Relaxed surfaces of Mn3Ir (P63/mmc)

Miller indices refer to the conventional cell with roughly a = 5.4 Å, c = 4.3 Å. A slab's termination, or an adsorbate's site, needn't be the most stable one. Unless it was free, the lattice is the bulk crystal's, which may come from another functional.

A (10-10) slab (6 Ir and 18 Mn atoms, net moment 25.4 μB), relaxed in r2SCAN:
24
Lattice="4.4202 0 0 0 5.4072 0 0 0 26.9808" pbc="T T F"
Mn 1.105 4.058 7.088
Mn 1.105 1.258 7.33
Mn 3.315 2.622 7.941
Ir 3.315 5.265 8.017
Ir 1.105 2.731 9.511
Mn 1.105 5.388 9.563
Mn 3.315 1.344 10.295
Mn 3.315 3.96 10.365
Mn 1.105 1.435 11.882
Mn 1.105 4.054 11.951
Ir 3.315 2.678 12.747
Mn 3.315 5.4 12.715
Ir 1.105 0.104 14.234
Mn 1.105 2.79 14.265
Mn 3.315 4.136 15.03
Mn 3.315 1.348 15.099
Mn 1.105 4.23 16.616
Mn 1.105 1.439 16.686
Mn 3.315 2.802 17.417
Ir 3.315 0.052 17.469
Mn 1.105 0.161 19.04
Ir 1.105 2.925 18.964
Mn 3.315 1.524 19.651
Mn 3.315 4.132 19.893

A (10-13) slab (16 Ir and 48 Mn atoms, net moment 68.1 μB), relaxed in r2SCAN:
64
Lattice="5.4072 0 0 -2.4661 14.8555 0 0 0 25.3418" pbc="T T F"
Mn 1.49 0.439 7.217
Mn 4.106 0.429 7.358
Mn 2.676 6.654 7.598
Ir 0.049 6.23 7.783
Mn 3.006 13.018 7.799
Ir 0.258 13.061 8.001
Mn 1.421 4.109 8.199
Mn 4.101 4.136 8.352
Mn 1.586 10.724 8.504
Mn -1.124 10.768 8.632
Ir 2.678 1.911 9.003
Mn 0.012 1.898 9.051
Mn 0.196 8.444 9.102
Ir 2.904 8.567 9.332
Mn -1.123 14.452 9.776
Mn 1.534 14.466 9.793
Mn 1.439 6.249 9.987
Mn 4.174 6.261 9.993
Ir 2.843 12.207 10.393
Mn 0.166 12.223 10.458
Ir 0.109 3.965 10.671
Mn 2.795 3.965 10.684
Mn 1.499 9.91 11.134
Mn -1.239 9.95 11.162
Mn 1.439 1.715 11.41
Mn 4.07 1.746 11.364
Ir 0.039 7.706 11.814
Mn 2.746 7.701 11.848
Ir 0.254 14.312 12.114
Mn 2.964 14.297 12.115
Mn 1.337 5.44 12.551
Mn 4.125 5.397 12.565
Mn 1.604 12.046 12.791
Mn -1.184 12.089 12.777
Mn -0.023 3.189 13.227
Ir 2.687 3.173 13.228
Mn 0.195 9.785 13.494
Ir 2.902 9.78 13.528
Mn 3.968 0.915 13.932
Mn 1.337 0.885 13.978
Mn -1.228 7.536 14.18
Mn 1.443 7.576 14.208
Mn 0.146 13.521 14.657
Ir 2.832 13.52 14.671
Ir 0.098 5.279 14.949
Mn 2.775 5.263 14.884
Mn -1.233 11.225 15.349
Mn 1.502 11.237 15.354
Mn 1.407 3.02 15.548
Mn 4.064 3.033 15.565
Ir 0.037 8.919 16.009
Mn 2.745 9.042 16.239
Mn -0.012 0.732 16.29
Ir 2.729 0.719 16.339
Mn 4.065 6.718 16.71
Mn 1.355 6.762 16.837
Mn -1.16 13.35 16.989
Mn 1.52 13.377 17.143
Ir 2.683 4.425 17.341
Mn -0.065 4.468 17.542
Ir 2.892 11.256 17.559
Mn 0.265 10.832 17.744
Mn 1.301 2.201 17.984
Mn 3.917 2.191 18.125

A (20-21) slab (10 Ir and 30 Mn atoms, net moment 41.9 μB), relaxed in r2SCAN:
40
Lattice="5.4072 0 0 -2.6244 10.025 0 0 0 23.014" pbc="T T F"
Mn 2.725 0.314 7.033
Mn -1.159 5.549 7.132
Mn 1.528 5.657 7.248
Mn 2.863 8.027 7.205
Ir 0.053 0.577 7.391
Mn 1.376 2.843 7.424
Mn 4.067 2.736 7.559
Ir 0.104 7.784 7.602
Ir 0.096 4.399 9.171
Mn 2.792 4.391 9.232
Mn -1.203 9.406 9.294
Mn 1.444 9.424 9.268
Ir 2.673 1.702 9.553
Mn 0.016 1.754 9.633
Mn -1.283 6.737 9.592
Mn 1.415 6.776 9.608
Mn 1.447 3.285 11.341
Mn 4.059 3.31 11.281
Ir 0.098 8.29 11.382
Mn 2.806 8.316 11.417
Mn -0.023 5.607 11.597
Ir 2.685 5.633 11.632
Mn 1.348 0.588 11.733
Mn 3.96 0.613 11.673
Mn -0.016 2.144 13.381
Mn 1.368 7.147 13.406
Mn -1.342 7.186 13.422
Ir 2.735 2.196 13.461
Mn 1.339 4.499 13.746
Mn 3.986 4.517 13.72
Mn -0.009 9.532 13.782
Ir 2.687 9.524 13.843
Ir 2.678 6.139 15.412
Mn 1.34 1.162 15.455
Mn 4.031 1.054 15.59
Ir -0.053 3.321 15.623
Mn -0.08 5.896 15.809
Mn 1.254 8.266 15.766
Mn -1.465 8.374 15.882
Mn 2.682 3.584 15.981
